Relaxed structures: Ag2ZnSnTe4

In Ag2ZnSnTe4, every Sn atom was replaced by Hf or Pb. Each began in the structure of Ag2ZnSnTe4, and the atoms and the lattice relaxed within its symmetry.

Ag2ZnSnTe4 (I-42m), relaxed in MS-PBEl (VASP):
{"group": "I-42m", "cell": {"a": 6.303, "c": 12.923}, "sites": [["Ag", "4d", 0, 0.5, 0.25], ["Sn", "2b", 0, 0, 0.5], ["Te", "8i", 0.2409, 0.2409, 0.1256], ["Zn", "2a", 0, 0, 0]]}

Ag2ZnSnTe4 (I-42m), relaxed in SCAN0 (VASP):
{"group": "I-42m", "cell": {"a": 6.225, "c": 13.017}, "sites": [["Ag", "4d", 0, 0.5, 0.25], ["Sn", "2b", 0, 0, 0.5], ["Te", "8i", 0.243, 0.243, 0.1225], ["Zn", "2a", 0, 0, 0]]}

Ag2ZnHfTe4 (I-42m), relaxed in PBEsol (our DFT code):
{"group": "I-42m", "cell": {"a": 6.282, "c": 12.52}, "sites": [["Ag", "4d", 0, 0.5, 0.25], ["Hf", "2b", 0, 0, 0.5], ["Te", "8i", 0.2443, 0.2443, 0.1215], ["Zn", "2a", 0, 0, 0]]}

Ag2ZnHfTe4 (I-42m), relaxed in MS-PBEl (VASP):
{"group": "I-42m", "cell": {"a": 6.327, "c": 12.717}, "sites": [["Ag", "4d", 0, 0.5, 0.25], ["Hf", "2b", 0, 0, 0.5], ["Te", "8i", 0.2455, 0.2455, 0.1213], ["Zn", "2a", 0, 0, 0]]}

Ag2ZnHfTe4 (I-42m), relaxed in HSE06 (our DFT code):
{"group": "I-42m", "cell": {"a": 6.342, "c": 12.913}, "sites": [["Ag", "4d", 0, 0.5, 0.25], ["Hf", "2b", 0, 0, 0.5], ["Te", "8i", 0.2461, 0.2461, 0.1191], ["Zn", "2a", 0, 0, 0]]}

Ag2ZnHfTe4 (I-42m), relaxed in SCAN0 (VASP):
{"group": "I-42m", "cell": {"a": 6.283, "c": 12.753}, "sites": [["Ag", "4d", 0, 0.5, 0.25], ["Hf", "2b", 0, 0, 0.5], ["Te", "8i", 0.2461, 0.2461, 0.1194], ["Zn", "2a", 0, 0, 0]]}

Ag2ZnPbTe4 (I-42m), relaxed in MS-PBEl (VASP):
{"group": "I-42m", "cell": {"a": 6.386, "c": 12.851}, "sites": [["Ag", "4d", 0, 0.5, 0.25], ["Pb", "2b", 0, 0, 0.5], ["Te", "8i", 0.2311, 0.2311, 0.1296], ["Zn", "2a", 0, 0, 0]]}
